Relaxed structures: amorphous SiO2/HfO2 with an oxide layer of 75% W and 25% Ti

Each slab has the added oxide between SiO2 below and HfO2 above. Learned potentials melted, quenched and relaxed it. DFT then relaxed only its middle, for up to 12 steps.

A slab (Hf24O118Si24Ti2W6), relaxed in r2SCAN:
174
Lattice="10.5 0 0 0 10.5 0 0 0 30" pbc="T T F"
O 3.696 0.195 5.097
O 1.957 2.213 5.135
O 0.95 10.071 5.184
O 6.264 9.827 5.297
O 7.103 7.134 5.47
O 8.821 9.131 5.48
Si 2.177 0.62 5.557
O 6.562 4.452 5.565
O 9.173 5.46 5.561
O 1.336 4.87 5.651
O 0.394 7.495 5.812
O 3.919 3.954 5.909
Si 7.304 8.705 5.925
Si 5.102 0.3 5.953
Si 2.313 3.588 6.001
Si 7.601 5.665 6.007
Si 10.387 9.056 5.968
O 5.554 1.892 6.073
Si 0.138 5.901 6.162
Si 5.445 3.518 6.367
O 2.238 0.575 7.165
O 4.855 10.169 7.438
O 2.057 3.175 7.548
O 6.982 8.707 7.538
O 10.259 9.547 7.51
O 7.612 5.646 7.63
O 0.058 5.784 7.776
O 5.776 3.847 7.957
Si 1.889 1.726 8.233
O 4.657 7.613 8.343
Si 5.565 8.991 8.303
O 0.335 1.472 8.629
Si 6.919 4.729 8.761
O 2.146 7.029 8.829
Si 10.296 10.442 8.839
Si 0.859 6.083 9.153
O 2.954 1.556 9.404
O 7.868 3.628 9.457
Si 3.636 7.011 9.476
O 8.868 0.134 9.593
O 5.814 9.57 9.777
O 1.412 4.741 9.923
O 6.402 5.768 9.881
O 0.842 9.766 9.908
O 3.822 5.493 10.086
O 10.395 6.847 10.229
O 3.754 7.924 10.81
Si 2.69 4.681 10.935
Si 3.221 1.628 10.984
Si 8.308 3.619 11.021
Si 8.706 0.598 11.154
O 9.569 4.592 11.175
Si 5.757 10.278 11.226
O 4.687 1.003 11.277
O 8.791 2.177 11.432
O 3.17 3.206 11.367
Si 6.749 5.851 11.472
Si 9.595 6.175 11.465
Si 0.957 10.104 11.498
O 7.237 0.218 11.649
O 8.097 6.762 11.583
O 2.037 0.809 11.731
O 7.101 4.31 11.898
O 9.953 10.485 11.983
Si 4.569 7.814 12.218
O 5.528 6.515 12.258
O 1.436 8.829 12.348
O 5.388 9.188 12.348
O 2.308 5.442 12.36
O 10.332 6.256 12.9
O 3.582 7.771 13.469
Si 2.159 8.484 13.753
O 0.896 3.762 13.899
W 1.221 5.543 13.911
O 7.682 7.045 14.492
O 1.348 7.37 14.574
O 2.398 9.845 14.571
O 9.277 9.285 14.896
O 8.728 3.414 15.177
O 2.74 5.308 15.184
O 0.124 5.36 15.585
W 8.187 8.199 15.65
O 2.004 1.873 15.816
Hf 0.543 3.188 15.888
Ti 2.744 0.298 16.032
O 4.636 0.637 16.16
O 6.716 9.15 16.313
O 7.372 1.082 16.4
W 8.211 2.713 16.688
O 4.546 6.755 16.827
O 9.906 1.907 16.885
W 3.307 5.593 16.921
O 4.287 4.059 17.134
O 9.071 7.382 17.076
O 6.678 3.544 17.226
W 5.957 0.132 17.256
O 1.453 4.15 17.442
Hf 0.02 5.971 17.489
O 1.859 6.836 17.512
O 2.233 9.863 17.474
O 9.141 4.195 17.761
O 4.896 9.428 18.123
O 5.751 1.469 18.604
Hf 5.321 3.588 18.792
O 8.16 2.141 18.943
O 3.244 5.25 18.978
Hf 1.818 8.746 19.028
O 7.255 9.974 18.956
O 0.034 7.469 19.156
O 0.068 9.936 19.236
O 3.553 2.545 19.312
O 0.092 4.942 19.385
O 7.087 7.486 19.424
O 0.178 2.485 19.503
Hf 1.903 3.712 19.542
O 7.25 4.367 19.542
O 3.719 7.939 19.544
Hf 8.875 8.839 19.601
W 9.024 3.684 19.684
Ti 5.528 8.672 19.697
O 2.218 10.359 20.368
Hf 7.155 1.055 20.474
O 5.223 5.052 20.509
Hf 0.291 0.856 20.691
Hf 3.597 6.303 20.741
O 5.361 10.211 20.723
Hf 3.76 1.151 20.784
Hf 7.003 6.022 20.812
Hf 0.212 6.32 20.88
O 8.845 10.388 20.936
O 5.538 2.279 21.149
O 1.922 5.037 21.095
O 8.932 5.036 21.081
O 8.813 2.458 21.217
O 1.799 7.623 21.17
O 8.989 7.621 21.238
O 1.954 2.254 21.256
O 5.424 7.464 21.289
O 0.164 1.164 22.886
O 3.661 1.165 22.885
O 7.166 1.165 22.885
O 0.166 6.414 22.884
O 3.669 6.415 22.885
O 7.17 6.415 22.882
O 0.169 3.692 23.083
O 3.67 3.692 23.085
O 7.171 3.693 23.082
O 0.169 8.942 23.079
O 3.669 8.944 23.079
O 7.167 8.942 23.077
Hf 1.918 2.58 23.371
Hf 5.421 2.582 23.37
Hf 8.919 2.58 23.371
Hf 1.919 7.831 23.367
Hf 5.418 7.831 23.365
Hf 8.918 7.83 23.364
Hf 0.169 5.166 24.471
Hf 3.67 5.166 24.472
Hf 7.171 5.17 24.47
Hf 0.167 10.417 24.47
Hf 3.667 10.418 24.47
Hf 7.167 10.415 24.469
O 1.916 1.212 24.844
O 5.415 1.213 24.841
O 8.917 1.213 24.846
O 1.919 6.462 24.84
O 5.421 6.463 24.839
O 8.918 6.466 24.842
O 1.918 4.02 24.899
O 5.422 4.022 24.896
O 8.919 4.023 24.896
O 1.917 9.271 24.892
O 5.418 9.271 24.893
O 8.916 9.272 24.889

A slab (Hf24O118Si24Ti2W6), relaxed in r2SCAN:
174
Lattice="10.5 0 0 0 10.5 0 0 0 30" pbc="T T F"
O 8.274 3.358 5.009
O 6.327 1.685 5.09
O 5.627 4.313 5.324
O 10.084 5.055 5.418
O 4.597 10.316 5.45
O 1.891 0.118 5.549
Si 6.782 3.162 5.581
O 0.167 2.249 5.723
O 9.786 10.264 5.85
Si 9.652 3.538 5.865
O 1.067 7.062 5.871
O 9.02 7.674 5.89
Si 5.993 0.391 6.018
O 7.184 9.766 5.952
O 3.271 8.268 6.09
O 3.303 5.57 6.165
Si 10.114 6.482 6.228
Si 3.222 9.884 6.17
Si 0.534 0.724 6.252
Si 8.67 9.215 6.381
Si 4.653 4.762 6.59
Si 2.508 6.942 6.582
O 6.888 3.154 7.209
O 4.352 3.371 7.426
O 9.363 3.619 7.448
O 5.704 0.952 7.542
O 5.41 5.811 7.556
O 3.261 10.345 7.722
O 9.987 6.098 7.82
O 0.81 0.624 7.882
Si 5.638 2.513 8.015
O 8.748 9.251 8.002
O 2.224 7.022 8.175
Si 9.175 4.836 8.487
O 6.569 7.898 8.5
Si 2.168 0.381 8.772
O 7.698 5.417 8.751
Si 6.348 6.304 8.756
Si 7.68 8.887 9.157
O 2.592 1.915 9.291
O 5.856 2.675 9.568
O 2.661 4.809 9.628
Si 2.225 6.411 9.681
O 6.939 10.173 9.83
O 9.598 4.159 9.898
O 2.141 9.873 10.033
Si 2.607 3.26 10.243
O 5.677 6.015 10.19
O 0.791 6.658 10.44
O 3.282 7.445 10.395
O 8.394 8.08 10.367
Si 3.16 8.961 10.93
O 4.631 9.619 11.024
Si 5.5 2.738 11.136
O 1.225 3.229 11.064
O 3.902 3.055 11.231
Si 6.119 10.228 11.241
Si 10.215 3.709 11.31
O 5.94 1.279 11.745
Si 6.048 5.599 11.708
O 6.34 3.98 11.781
Si 8.012 7.997 11.95
O 9.511 2.473 12.171
O 7.265 6.559 12.216
O 10.053 4.977 12.32
Ti 0.394 6.557 12.261
O 6.99 9.263 12.258
O 2.494 8.908 12.425
O 2.116 5.987 12.489
O 4.779 5.872 12.629
O 9.432 8.006 12.742
Si 3.403 5.876 13.449
O 1.25 2.492 13.59
W 10.007 1.944 13.924
O 10.045 0.209 14.029
Si 3.032 8.771 13.951
O 0.452 6.901 14.246
O 4.274 9.763 14.227
O 3.255 4.53 14.301
O 3.491 7.261 14.32
O 8.512 2.506 14.842
Ti 10.471 8.427 14.816
O 1.769 9.154 14.937
Hf 2.203 3.162 15.208
O 3.167 1.55 15.629
O 5.877 1.98 15.628
Hf 4.644 0.309 15.835
O 0.21 2.566 15.756
O 8.847 8.954 15.94
O 0.463 7.824 16.617
O 4.227 3.985 16.693
O 1.69 4.645 16.712
O 6.129 9.178 16.712
Hf 8.984 2.595 16.882
O 8.127 0.776 17.005
O 7.217 3.89 17.005
O 3.681 9.444 16.999
W 5.561 2.998 17.075
O 5.97 6.328 17.07
O 3.307 7.101 17.163
W 1.805 8.846 17.274
O 1.13 10.414 17.287
W 4.924 7.778 17.394
W 8.077 9.46 17.49
O 9.585 4.76 17.732
O 4.824 1.372 17.821
Hf 7.687 5.735 18.081
O 8.012 7.631 18.085
W 0.871 4.325 18.221
O 0.289 2.546 18.322
O 9.399 9.623 18.741
O 8.454 2.486 18.929
O 1.828 8.4 19.015
O 5.574 3.218 19.135
O 2.459 3.463 19.126
O 5.085 8.005 19.126
O 6.884 10.049 19.153
O 1.083 5.523 19.55
Hf 3.767 1.858 19.595
O 2.622 0.398 19.785
O 6.983 5.526 19.831
Hf 6.953 1.572 19.893
Hf 10.082 1.852 20.183
O 5.185 0.743 20.608
Hf 5.622 9.268 20.728
O 0.348 0.176 20.822
O 3.97 5.583 20.801
Hf 1.965 9.339 20.822
Hf 9.158 9.355 20.829
O 8.452 0.781 20.907
Hf 2.346 4.547 20.927
Hf 5.658 4.484 20.866
O 7.008 2.979 21.34
O 0.541 3.145 21.255
O 3.831 3.061 21.292
O 0.275 8.226 21.331
O 7.372 8.442 21.324
O 3.809 8.593 21.343
O 2.108 4.324 22.989
O 5.61 4.328 22.99
O 9.101 4.328 22.991
O 2.108 9.573 22.984
O 5.609 9.576 22.985
O 9.1 9.577 22.985
O 2.112 1.797 23.179
O 5.613 1.8 23.185
O 9.111 1.801 23.183
O 2.111 7.047 23.181
O 5.611 7.049 23.186
O 9.11 7.05 23.183
Hf 0.362 2.913 23.471
Hf 3.862 2.913 23.471
Hf 7.361 2.917 23.474
Hf 0.361 8.161 23.467
Hf 3.863 8.162 23.468
Hf 7.36 8.166 23.471
Hf 2.111 0.325 24.567
Hf 5.612 0.327 24.571
Hf 9.11 0.328 24.569
Hf 2.111 5.576 24.571
Hf 5.612 5.577 24.575
Hf 9.11 5.578 24.574
O 0.36 4.282 24.942
O 3.861 4.282 24.944
O 0.359 9.532 24.937
O 3.86 9.531 24.939
O 7.359 9.533 24.947
O 0.363 1.473 24.996
O 3.861 1.472 24.997
O 7.362 1.474 24.997
O 7.359 4.284 24.952
O 0.362 6.724 24.997
O 3.86 6.724 24.998
O 7.362 6.726 24.999

A slab (Hf24O118Si24Ti2W6), relaxed in r2SCAN:
174
Lattice="10.5 0 0 0 10.5 0 0 0 31" pbc="T T F"
O 0.204 5.222 5.549
O 10.432 10.447 5.451
O 2.629 0.649 5.551
O 7.85 9.579 5.574
O 0.784 2.546 5.729
O 2.8 4.302 5.668
O 8.093 5.905 5.739
O 5.471 4.987 5.78
O 6.049 7.687 5.933
O 9.876 7.841 5.902
O 5.212 10.276 5.947
Si 1.084 0.961 6.032
Si 1.238 4.073 6.13
Si 9.383 9.387 6.144
Si 6.55 6.152 6.247
Si 9.622 6.257 6.249
O 4.524 2.376 6.264
Si 6.425 9.243 6.331
Si 4.026 0.804 6.42
Si 4.257 4.004 6.363
O 1.032 0.646 7.62
O 1.184 4.244 7.742
O 9.28 9.691 7.749
O 6.723 6.075 7.841
O 4.113 4.438 7.921
O 9.85 6.064 7.868
O 6.734 9.429 7.934
O 3.598 0.367 7.953
Si 2.177 0.593 8.742
Si 8.024 10.09 8.697
O 7.815 1.216 8.788
Si 0.467 5.274 8.762
O 4.728 7.579 9.001
O 5.628 2.714 9.067
Si 5.947 6.482 9.238
Si 4.516 3.891 9.385
O 2.435 9.55 9.395
O 9.912 4.301 9.467
O 1.435 6.052 9.775
Si 3.763 8.677 9.847
O 1.739 1.533 9.931
Si 6.979 2.091 9.876
O 5.246 5.199 10.021
O 7.728 9.597 10.236
O 3.244 3.469 10.314
O 7.155 6.841 10.281
O 4.921 9.624 10.458
O 8.141 2.928 10.655
Si 9.486 3.825 10.912
O 6.353 1.157 11.045
O 3.033 7.779 10.961
Si 2.004 2.654 11.069
Si 6.366 10.038 11.068
Si 2 6.582 11.229
O 0.509 3.276 11.421
O 8.861 5.107 11.694
Si 7.738 6.301 11.723
O 2.954 5.534 12.013
O 0.736 7.032 12.122
O 2.607 1.971 12.408
O 8.612 7.502 12.407
O 6.398 5.869 12.544
O 6.369 9.486 12.589
Ti 4.579 6.011 12.826
Si 10.049 7.392 13.163
O 4.434 7.741 13.249
O 3.986 10.34 13.363
Si 5.121 9.185 13.593
Si 3.377 1.314 13.667
O 9.841 3.547 13.851
O 10.435 8.83 13.854
O 4.673 2.259 14.025
O 7.207 3.25 14.141
O 9.905 6.296 14.337
O 4.216 5.161 14.375
O 9.75 0.822 14.571
O 1.533 4.935 14.873
O 2.468 1.28 14.995
W 10.191 4.579 15.124
O 5.657 9.026 15.106
W 6.092 2.533 15.182
W 10.229 9.911 15.376
Si 3.006 5.284 15.451
O 6.881 1.033 15.744
O 8.457 5.026 16.014
O 3.05 6.807 16.062
O 8.746 9.419 16.2
O 3.373 9.568 16.201
O 0.646 8.046 16.284
O 10.474 3.392 16.518
O 6.05 6.454 16.49
O 6.02 3.678 16.608
O 3.284 4.276 16.639
Hf 4.817 8.027 16.617
O 0.874 0.242 16.66
W 2.822 0.625 16.832
O 4.362 1.645 16.868
W 7.307 5.41 17.379
Hf 7.341 10.416 17.424
W 1.637 7.359 17.569
O 9.144 1.13 17.959
Ti 0.149 2.275 18.047
Hf 4.319 3.493 18.038
O 1.16 5.728 18.04
O 5.921 9.003 17.962
O 2.149 2.256 18.057
O 8.161 6.69 18.246
O 3.351 7.838 18.247
O 8.019 4.056 18.469
O 5.678 5.045 18.618
O 2.87 10.395 18.562
O 6.723 1.189 18.78
O 0.872 8.199 18.995
O 8.211 9.254 18.979
O 10.457 3.597 19.345
O 3.379 4.711 19.532
O 0.506 1.13 19.616
O 4.404 2.246 19.795
Hf 9.374 7.737 19.904
Hf 9.159 0.429 19.967
Hf 2.465 1.36 20.046
Hf 3.147 8.591 20.189
Hf 6.317 8.725 20.23
Hf 8.645 4.128 20.303
Hf 1.382 4.953 20.262
O 4.914 7.254 20.284
O 9.952 5.815 20.378
O 4.716 9.85 20.387
Hf 5.022 5.308 20.536
Hf 6.234 1.814 20.579
O 6.562 3.836 20.737
O 8.493 2.203 20.815
O 2.257 6.762 20.873
O 9.809 9.335 20.907
O 2.043 3.149 20.986
O 7.715 7.177 20.993
O 2.167 10.142 21.036
O 7.262 10.473 21.003
O 6.021 8.595 22.42
O 0.871 4.987 22.502
O 5.849 5.48 22.499
O 0.853 1.419 22.722
O 3.293 8.519 22.693
O 3.31 1.401 22.838
O 6.105 1.553 22.75
O 3.37 5.057 22.752
O 0.881 8.394 22.766
Hf 2.47 3.264 22.98
O 8.565 4.757 23.042
Hf 2.263 6.719 22.998
Hf 7.297 10.214 22.986
Hf 2.181 10.215 23.063
Hf 7.506 6.584 23.169
O 8.541 8.609 23.213
O 8.616 1.125 23.638
Hf 7.417 3.062 24.128
Hf 4.78 8.492 24.107
Hf 10.144 4.943 24.226
Hf 4.899 5.193 24.261
Hf 10.202 8.284 24.264
Hf 4.832 1.306 24.36
Hf 10.377 1.605 24.359
O 4.056 3.269 24.43
O 1.14 3.268 24.505
O 6.128 7.021 24.543
O 0.95 6.695 24.568
O 3.637 6.81 24.597
O 6.075 10.028 24.556
O 9.01 6.635 24.687
O 0.548 10.18 24.712
O 3.526 10.152 24.669
O 6.588 4.548 25.047
O 9.227 3.215 25.068
O 6.358 1.996 25.368

A slab (Hf24O118Si24Ti2W6), relaxed in r2SCAN:
174
Lattice="10.5 0 0 0 10.5 0 0 0 30" pbc="T T F"
O 8.019 7.15 5.041
O 6.321 9.27 5.146
O 5.318 6.712 5.293
O 4.869 4.063 5.434
O 8.17 0.663 5.496
Si 6.573 7.713 5.619
O 5.598 1.404 5.668
O 0.346 6.641 5.688
O 3.066 2.214 5.846
Si 6.651 0.181 5.933
O 2.818 5.676 5.94
Si 4.449 5.534 6.034
O 0.367 1.914 6.085
Si 9.285 6.987 6.08
Si 4.62 2.615 6.166
O 8.524 3.012 6.266
Si 9.27 1.555 6.362
O 1.88 10.378 6.412
Si 1.857 1.486 6.643
Si 1.638 6.504 6.69
O 9.398 8.479 6.732
O 8.886 5.684 6.962
O 2.342 7.92 7.01
O 6.735 7.722 7.239
Si 8.494 4.187 7.378
O 6.513 10.289 7.531
O 4.791 5.529 7.629
Si 1.972 9.331 7.645
O 9.37 0.597 7.685
O 4.869 2.918 7.768
Si 9.541 9.507 7.988
O 7.057 4.287 8.079
O 2.27 1.735 8.231
O 1.124 5.967 8.157
Si 6.81 8.898 8.349
O 9.59 3.572 8.406
Si 5.484 4.293 8.423
O 0.569 9.319 8.481
O 3.149 9.835 8.637
O 8.339 9.017 8.952
Si 2.752 0.718 9.419
O 5.868 8.895 9.611
Si 1.238 5.566 9.767
Si 9.551 3.656 10.008
O 5.269 4.452 9.992
O 4.033 1.287 10.191
O 2.246 4.338 10.253
O 10.31 5.055 10.339
O 10.204 2.271 10.444
O 1.596 0.485 10.544
O 8.087 3.723 10.657
O 1.721 6.794 10.724
O 3.881 8.138 10.893
O 6.182 6.73 11.033
Si 5.494 8.197 10.985
Si 5.466 5.317 11.349
Si 0.655 1.451 11.44
O 6.184 2 11.387
Si 4.608 1.756 11.612
Si 3 7.064 11.677
Si 2.484 3.812 11.794
Si 7.213 3.151 11.882
O 3.965 5.736 11.864
O 3.949 3.178 12.048
O 1.56 2.554 12.176
O 8.287 9.723 12.185
O 5.825 8.975 12.335
O 6.35 4.442 12.39
O 10.29 0.77 12.588
O 4.363 0.641 12.768
O 1.905 4.874 12.939
O 8.148 2.381 12.954
O 2.716 7.624 13.174
W 8.513 0.507 13.272
Si 5.373 10.05 13.437
O 9.804 5.882 13.562
O 6.677 0.31 13.98
W 0.749 5.381 14.285
O 4.517 9.17 14.568
O 9.19 0.091 14.887
O 1.851 9.529 14.937
W 3.088 8.044 15.003
O 1.45 6.753 15.213
O 7.399 6.884 15.232
O 0.386 3.956 15.322
O 4.085 6.58 15.506
O 2.931 3.995 16.376
O 8.441 4.452 16.413
O 7.364 1.821 16.542
O 7.476 9.282 16.642
Ti 1.681 9.892 16.693
Ti 4.178 5.18 16.832
W 7.653 7.496 16.795
Hf 8.8 0.311 16.87
Hf 1.268 2.969 16.901
O 2.826 8.409 16.873
O 2.264 1.199 17.048
O 5.78 4.194 17.143
O 10.494 9.735 17.081
O 10.012 1.966 17.317
W 7.409 3.436 17.306
O 9.314 7.085 17.366
O 6.231 6.875 17.831
O 3.561 5.834 18.294
O 1.254 3.156 18.865
O 4.126 10.292 18.918
O 8.56 0.465 18.966
O 8.162 3.247 18.978
Hf 3.057 1.389 19.077
O 4.54 2.636 19.174
O 0.939 5.856 19.169
O 0.999 8.345 19.217
O 7.856 8.385 19.203
O 7.98 5.913 19.378
O 1.133 0.625 19.529
Hf 10.009 1.897 19.456
Hf 9.827 7.101 19.456
Hf 2.64 7.151 19.549
O 4.707 7.713 19.689
W 6.486 7.221 19.796
Hf 1.185 4.555 20.739
Hf 8.031 10.001 20.711
O 9.925 3.373 20.833
Hf 8.144 4.465 20.815
Hf 0.89 9.632 20.819
Hf 4.601 9.704 20.77
O 9.645 8.619 20.904
O 2.763 8.82 20.971
O 3.412 0.973 21.141
Hf 4.662 2.9 21.112
O 2.781 3.488 21.065
O 6.445 8.642 21.088
O 6.269 0.649 21.203
O 9.75 0.68 21.234
O 6.515 3.49 21.174
O 9.834 5.921 21.215
O 2.565 6.119 21.202
O 6.418 6.075 21.208
O 1.106 4.755 22.901
O 4.601 4.756 22.903
O 8.111 4.759 22.903
O 1.101 10.006 22.896
O 4.611 10.007 22.897
O 8.106 10.008 22.896
O 1.11 2.034 23.084
O 4.604 2.035 23.089
O 8.107 2.034 23.089
O 1.107 7.28 23.094
O 4.606 7.283 23.091
O 8.104 7.283 23.092
Hf 2.856 0.917 23.375
Hf 6.356 0.917 23.377
Hf 9.858 0.915 23.376
Hf 2.856 6.164 23.386
Hf 6.355 6.167 23.383
Hf 9.855 6.164 23.386
Hf 1.109 3.499 24.482
Hf 4.605 3.5 24.484
Hf 8.109 3.5 24.482
Hf 1.106 8.75 24.48
Hf 4.607 8.751 24.48
Hf 8.106 8.754 24.481
O 2.854 10.041 24.843
O 2.856 2.347 24.909
O 6.356 2.353 24.905
O 9.86 2.35 24.902
O 2.852 4.79 24.86
O 6.356 4.793 24.854
O 9.861 4.793 24.86
O 2.858 7.601 24.912
O 6.354 7.603 24.909
O 9.854 7.603 24.909
O 6.358 10.046 24.852
O 9.855 10.044 24.851

A slab (Hf24O118Si24Ti2W6), relaxed in r2SCAN:
174
Lattice="10.5 0 0 0 10.5 0 0 0 31" pbc="T T F"
O 5.676 0.878 5.488
O 5.989 3.707 5.621
O 4.788 8.552 5.704
O 7.83 5.786 5.896
O 5.156 6.067 6.251
O -0.001 6.681 6.343
Si 5.198 10.013 6.307
Si 5.959 2.256 6.371
Si 6.423 5.077 6.397
O 2.629 6.923 6.383
Si 4.192 7.309 6.61
O 8.448 8.192 6.744
O 2.158 2.069 6.765
O 1.403 4.589 6.76
Si 8.938 6.659 6.751
O 8.978 0.225 6.979
O 7.445 2.252 6.994
O 3.774 10.405 6.977
Si 1.363 6.176 7.083
O 10.113 2.678 7.286
O 6.44 9.789 7.329
Si 1.163 3.161 7.447
O 4.737 2.256 7.471
Si 8.029 9.513 7.537
Si 3.377 1.341 7.561
Si 8.837 1.728 7.591
O 6.666 4.734 7.991
O 4.245 7.67 8.208
O 8.926 6.031 8.261
O 1.363 6.406 8.711
O 6.693 7.176 8.832
Si 7.486 5.762 8.945
O 1.645 3.34 9.002
O 2.813 1.052 9.058
O 8.263 9.516 9.147
O 8.643 1.626 9.199
Si 5.213 7.354 9.448
Si 2.459 2.37 10.022
Si 8.448 0.306 10.136
O 4.73 5.912 10.059
Si 1.07 6.164 10.281
O 7.636 5.132 10.421
O 5.225 8.648 10.402
O 3.726 3.289 10.583
O 10.202 5.37 10.604
O 6.995 0.324 10.886
O 2.268 5.309 10.884
Si 3.803 4.904 10.965
O 9.762 0.219 11.116
O 1.033 7.54 11.096
O 1.469 1.86 11.204
Si 6.039 9.614 11.425
Si 8.859 5.276 11.47
O 1.802 9.845 11.716
Si 0.725 0.548 11.825
O 7.067 8.651 12.189
O 4.843 10.204 12.342
O 8.601 6.549 12.417
Si 1.531 8.374 12.385
O 8.988 4.033 12.546
O 4.271 5.29 12.472
O 2.954 7.676 12.975
Si 7.546 7.496 13.21
O 0.378 0.752 13.414
O 5.653 1.919 13.544
O 0.361 8.587 13.455
Si 4.635 0.629 13.647
O 0.929 5.126 13.611
O 6.208 6.617 13.575
W 4.314 6.657 13.789
O 3.111 0.814 14.064
W 10.011 4.326 14.109
O 8.09 0.724 14.175
O 8.3 8.234 14.397
Hf 9.53 9.813 14.384
Si 6.699 1.316 14.679
O 5.608 0.006 14.889
O 10.482 2.822 14.942
O 3.757 5.594 14.986
O 4.789 8.064 15.106
Hf 1.526 1.373 15.155
O 2.511 3.212 15.38
O 9.246 5.333 15.351
O 1.926 7.886 15.586
O 6.717 2.309 15.927
O 10.394 0.063 16.013
W 5.612 9.002 16.516
O 7.313 9.31 16.535
O 2.269 0.682 16.882
W 2.594 4.099 16.942
O 1.089 5.541 16.87
W 1.992 7.27 17.17
Si 7.325 2.45 17.447
O 8.351 3.688 17.412
O 4.894 10.413 17.366
Hf 9.504 5.225 17.49
O 3.43 5.843 17.463
O 8.15 1.065 17.651
O 1.26 3.25 17.748
O 3.911 3.243 17.721
O 8.379 6.715 17.83
O 5.835 7.702 17.813
O 3.422 8.416 17.766
Ti 9.721 0.298 17.919
O 0.518 7.917 17.931
Ti 3.156 10.454 18.207
O 6.234 2.591 18.591
O 10.496 1.468 18.919
Hf 4.432 6.822 19.12
Hf 7.741 8.091 19.088
O 9.361 9.42 19.088
O 10.038 4.681 19.43
O 5.229 4.984 19.405
O 1.938 9.715 19.438
O 2.305 6.888 19.538
O 6.306 9.761 19.534
O 3.56 1.167 19.589
Hf 4.66 2.994 19.719
Hf 0.855 3.058 19.876
O 2.628 4.028 19.876
Hf 0.548 8.206 20.106
O 6.39 7.126 20.235
O 9.142 7.269 20.368
O 5.917 1.635 20.994
Hf 2.389 0.173 21.24
O 1.383 1.758 21.242
Hf 2.446 5.57 21.241
O 4.163 6.64 21.207
W 6.068 10.377 21.191
Hf 5.95 5.487 21.321
Hf 9.592 5.52 21.277
O 0.791 6.722 21.509
O 7.778 4.638 21.619
O 4.366 9.712 21.638
O 4.489 4.018 21.68
O 0.685 4.212 21.684
O 0.926 9.372 21.697
O 7.601 9.615 21.744
O 2.541 0.16 23.385
O 6.041 0.164 23.386
O 9.533 0.165 23.386
O 2.542 5.41 23.384
O 6.039 5.413 23.384
O 9.533 5.414 23.385
O 2.546 2.884 23.576
O 6.046 2.887 23.582
O 9.545 2.888 23.582
O 2.546 8.135 23.578
O 6.046 8.137 23.582
O 9.544 8.139 23.582
Hf 0.795 4.001 23.869
Hf 4.295 4.002 23.869
Hf 7.794 4.004 23.872
Hf 0.796 9.251 23.869
Hf 4.296 9.251 23.87
Hf 7.794 9.254 23.873
Hf 2.546 1.415 24.969
Hf 6.045 1.416 24.972
Hf 9.544 1.418 24.971
Hf 2.546 6.664 24.967
Hf 6.046 6.664 24.971
Hf 9.544 6.667 24.97
O 0.792 0.122 25.339
O 4.296 0.121 25.341
O 7.79 0.125 25.346
O 0.792 5.372 25.337
O 4.295 5.371 25.34
O 7.79 5.374 25.344
O 0.798 2.563 25.395
O 4.293 2.563 25.396
O 7.796 2.566 25.397
O 0.798 7.812 25.395
O 4.295 7.813 25.396
O 7.797 7.816 25.398
